Relaxed crystal structures

NdFe2Si2 (I4/mmm), relaxed in r2SCAN:
{"group": "I4/mmm", "cell": {"a": 3.961, "c": 10.52}, "sites": [["Nd", "2a", 0, 0, 0], ["Fe", "4d", 0, 0.5, 0.25], ["Si", "4e", 0, 0, 0.3821]]}
